Relaxed structures: P21 HfZrO4(10-2) [ferroelectric hafnia (210)] on Cmcm NaAlF4(010)

1 cell of HfZrO4(10-2) on 3 of NaAlF4(010), with [010] along [001]; the film is strained by +3.0% and −4.8% in the plane and +1.3% along its normal. The learned potential PET-MAD placed the film on the substrate, for up to three pairs of terminations. DFT then relaxed up to 6 Å on each side of the interface, with the rest of the substrate held and the rest of the film rigid, and the same atoms of each slab alone.

The interface (18 Al, 72 F, 16 Hf, 18 Na, 64 O and 16 Zr atoms), relaxed in r2SCAN+rVV10:
204
Lattice="0 5.2148 0 -10.819 0 0 0 0 53.76" pbc="T T F"
Na -9.018 3.917 6.844
Na -5.412 3.917 6.844
Na -1.806 3.917 6.844
F -7.214 0.036 6.852
F -3.608 0.036 6.852
F -0.001 0.036 6.852
F -7.213 2.583 6.862
F -3.607 2.583 6.862
F -0.001 2.583 6.862
Al -7.213 1.304 8.067
Al -3.607 1.304 8.067
Al 0 1.304 8.067
F -9.017 1.302 8.162
F -5.41 1.302 8.162
F -1.804 1.302 8.162
F -7.215 2.602 9.373
F -3.609 2.602 9.373
F -0.002 2.602 9.373
F -7.213 5.211 9.365
F -3.607 5.211 9.365
F 0 5.211 9.365
F -9.016 3.912 10.575
Al -7.212 3.911 10.641
F -5.409 3.912 10.575
Al -3.606 3.911 10.641
F -1.803 3.912 10.575
Al 0.001 3.911 10.641
F -7.213 2.666 11.904
F -3.606 2.666 11.904
F 0 2.666 11.904
F -7.213 5.156 11.904
F -3.606 5.156 11.904
F 0 5.156 11.904
Na -9.016 1.304 12.257
Na -5.41 1.304 12.257
Na -1.803 1.304 12.257
Na -7.213 3.911 13.872
Na -3.606 3.911 13.872
Na 0 3.911 13.872
F -9.016 0.059 14.225
F -5.41 0.059 14.225
F -1.803 0.059 14.225
F -9.016 2.549 14.225
F -5.41 2.549 14.225
F -1.803 2.549 14.225
Al -9.016 1.304 15.489
Al -5.41 1.304 15.489
Al -1.803 1.304 15.489
F -7.213 1.304 15.553
F -3.606 1.304 15.553
F 0 1.304 15.553
F -9.016 0 16.756
F -5.41 0 16.756
F -1.803 0 16.756
F -9.016 2.607 16.756
F -5.41 2.607 16.756
F -1.803 2.607 16.756
Al -9.016 3.911 18.022
F -7.213 3.911 17.959
Al -5.41 3.911 18.022
F -3.606 3.911 17.959
Al -1.803 3.911 18.022
F 0 3.911 17.959
F -9.016 2.666 19.286
F -5.41 2.666 19.286
F -1.803 2.666 19.286
F -9.016 5.156 19.286
F -5.41 5.156 19.286
F -1.803 5.156 19.286
Na -7.213 1.304 19.64
Na -3.606 1.304 19.64
Na 0 1.304 19.64
Na -9.016 3.911 21.255
Na -5.41 3.911 21.255
Na -1.803 3.911 21.255
F -7.213 0.059 21.608
F -3.606 0.059 21.608
F 0 0.059 21.608
F -7.213 2.549 21.608
F -3.606 2.549 21.608
F 0 2.549 21.608
Al -10.805 1.302 22.861
Al -7.19 1.318 22.895
F -5.4 1.271 22.884
Al -3.62 1.288 22.879
F -1.824 1.252 22.972
F -8.987 1.377 22.996
F -10.737 5.092 23.944
F -6.972 2.787 23.954
F -3.743 5.131 24.088
F -0.131 2.492 24.216
F -7.162 0.102 24.349
F -3.62 2.538 24.289
F -8.992 3.656 25.138
F -1.764 4.149 25.208
Al -10.743 3.991 25.346
Al -7.224 3.786 25.433
Al -3.551 3.963 25.483
F -5.391 3.928 25.677
Na -1.52 1.223 26.16
F -10.402 0.179 26.322
F -7.244 2.278 26.289
F -3.479 0.104 26.559
F -0.204 2.962 26.697
F -3.254 2.753 26.821
Na -5.375 1.16 26.859
F -7.587 4.644 27.024
Na -9.238 1.959 27.255
O -1.178 0.999 28.424
O -6.633 1.304 28.619
Zr -2.655 2.163 29.004
Hf -7.89 5.124 29.188
O -4.149 0.863 29.298
O -9.417 1.19 29.343
O -4.342 3.417 29.492
O -9.585 3.84 29.474
O -1.897 3.874 29.819
Zr -0.295 5.158 29.896
Hf -5.672 2.064 30.18
O -7.059 3.645 30.267
O -2.23 1.256 30.903
Hf -3.572 4.729 30.868
O -7.462 1.022 31.026
Zr -9.124 2.452 31.073
O -10.634 1.01 31.598
O -4.977 0.83 31.777
O -0.004 3.589 31.788
O -5.115 3.426 31.929
O -8.486 4.033 32.291
Zr -6.64 4.754 32.336
O -2.559 3.994 32.516
Hf -1.38 2.238 32.553
O -8.959 1.484 33.315
Hf -10.057 4.87 33.325
O -3.017 1.426 33.615
Zr -4.84 2.202 33.633
O -6.456 0.879 33.947
O -0.708 0.909 34.13
O -6.579 3.501 34.105
O -0.797 3.494 34.277
O -4.253 4.065 34.573
Zr -2.406 4.814 34.609
Hf -8.005 2.204 34.904
O -9.066 4.094 34.903
O -4.785 1.476 35.691
Hf -5.858 4.808 35.685
O -9.592 1.478 36.034
Zr -0.628 2.206 35.984
O -2.228 0.87 36.32
O -7.271 0.909 36.486
O -2.322 3.501 36.462
O -7.359 3.494 36.633
O -10.815 4.065 36.93
Zr -8.969 4.814 36.966
Hf -3.748 2.204 37.261
O -4.809 4.094 37.259
O -0.528 1.476 38.048
Hf -1.601 4.808 38.041
Zr -7.19 2.206 38.34
O -5.336 1.478 38.391
O -8.79 0.87 38.676
O -3.014 0.909 38.843
O -8.885 3.501 38.818
O -3.103 3.494 38.99
O -6.559 4.065 39.287
Zr -4.712 4.814 39.322
Hf -10.311 2.204 39.618
O -0.553 4.094 39.616
O -7.091 1.476 40.405
Hf -8.164 4.808 40.398
O -1.079 1.478 40.747
Zr -2.934 2.206 40.697
O -4.534 0.87 41.033
O -9.577 0.909 41.2
O -4.628 3.501 41.175
O -9.666 3.494 41.347
O -2.308 4.023 41.699
Zr -0.489 4.807 41.692
Hf -6.118 2.289 41.972
O -7.194 4.117 41.998
Hf -3.963 4.854 42.719
O -2.756 1.367 42.785
O -7.675 1.475 43.042
Zr -9.534 2.14 42.965
O -0.211 0.801 43.41
O -5.332 1.002 43.49
O -0.328 3.438 43.572
O -5.49 3.638 43.678
Zr -6.993 5.095 44.237
O -8.691 3.643 44.297
Hf -1.724 2.061 44.448
O -3.11 3.812 44.377
O -9.073 1.004 45.093
Hf -10.449 4.625 45.267
Zr -5.017 2.567 45.387
O -3.43 1.239 45.462
O -6.526 1.29 45.818
O -1.013 0.741 45.87
O -6.67 3.869 45.898
Hf -8.188 2.597 45.993
O -1.2 3.396 46.006
Zr -2.724 4.672 46.185
O -9.497 3.772 46.813
O -4.163 3.59 46.916

The strained slab of P21 HfZrO4(10-2) [ferroelectric hafnia (210)] alone (16 Hf, 64 O and 16 Zr atoms), relaxed in r2SCAN+rVV10:
96
Lattice="0 5.2148 0 -10.819 0 0 0 0 32" pbc="T T F"
O -1.169 0.958 6.743
O -6.645 1.155 6.844
Zr -2.606 2.066 7.443
O -4.118 0.781 7.636
Hf -7.967 5.209 7.654
O -9.482 1.266 7.756
O -4.317 3.344 7.781
O -9.624 3.898 7.855
O -1.894 3.834 8.198
Zr -0.323 5.183 8.276
Hf -5.696 2.012 8.38
O -7.076 3.613 8.565
Hf -3.603 4.664 9.195
O -2.209 1.202 9.265
O -7.454 1.036 9.353
Zr -9.15 2.494 9.412
O -10.648 1.036 9.99
O -4.992 0.822 10.065
O -5.116 3.405 10.237
O -0.003 3.612 10.164
O -8.475 4.094 10.617
Zr -6.609 4.747 10.676
Hf -1.369 2.249 10.927
O -2.577 3.972 10.872
O -8.945 1.512 11.662
Hf -10.04 4.894 11.675
O -3.021 1.409 11.951
Zr -4.833 2.205 11.957
O -6.437 0.878 12.282
O -0.702 0.912 12.479
O -6.573 3.504 12.454
O -0.791 3.498 12.626
O -4.247 4.068 12.922
Zr -2.401 4.817 12.958
Hf -7.999 2.208 13.253
O -9.06 4.097 13.252
O -4.779 1.48 14.04
Hf -5.852 4.811 14.034
Zr -0.622 2.209 14.333
O -9.587 1.481 14.383
O -2.222 0.873 14.669
O -7.265 0.912 14.835
O -2.317 3.504 14.811
O -7.354 3.498 14.982
O -10.81 4.068 15.279
Zr -8.963 4.817 15.315
Hf -3.743 2.208 15.61
O -4.804 4.097 15.608
O -0.523 1.48 16.397
Hf -1.596 4.811 16.391
O -5.33 1.481 16.74
Zr -7.185 2.209 16.69
O -8.785 0.873 17.026
O -3.009 0.912 17.192
O -8.879 3.504 17.168
O -3.097 3.498 17.339
O -6.553 4.068 17.636
Zr -4.707 4.817 17.672
Hf -10.305 2.208 17.967
O -0.547 4.097 17.965
Hf -8.158 4.811 18.747
O -7.085 1.48 18.754
Zr -2.928 2.209 19.046
O -1.074 1.481 19.097
O -4.529 0.873 19.382
O -9.571 0.912 19.549
O -4.623 3.504 19.524
O -9.66 3.498 19.696
O -2.303 4.027 20.048
Zr -0.483 4.811 20.041
Hf -6.112 2.292 20.322
O -7.188 4.12 20.347
O -2.751 1.37 21.134
Hf -3.957 4.858 21.069
Zr -9.528 2.144 21.315
O -7.67 1.478 21.391
O -0.205 0.805 21.759
O -5.326 1.005 21.839
O -0.323 3.441 21.921
O -5.485 3.641 22.027
O -8.685 3.646 22.646
Zr -6.988 5.098 22.587
O -3.104 3.816 22.727
Hf -1.719 2.064 22.797
O -9.068 1.008 23.442
Hf -10.443 4.628 23.616
Zr -5.011 2.57 23.736
O -3.425 1.242 23.811
O -1.008 0.744 24.219
O -6.521 1.293 24.167
O -6.664 3.872 24.247
Hf -8.182 2.6 24.342
O -1.195 3.399 24.355
Zr -2.718 4.676 24.535
O -9.492 3.776 25.162
O -4.157 3.593 25.265
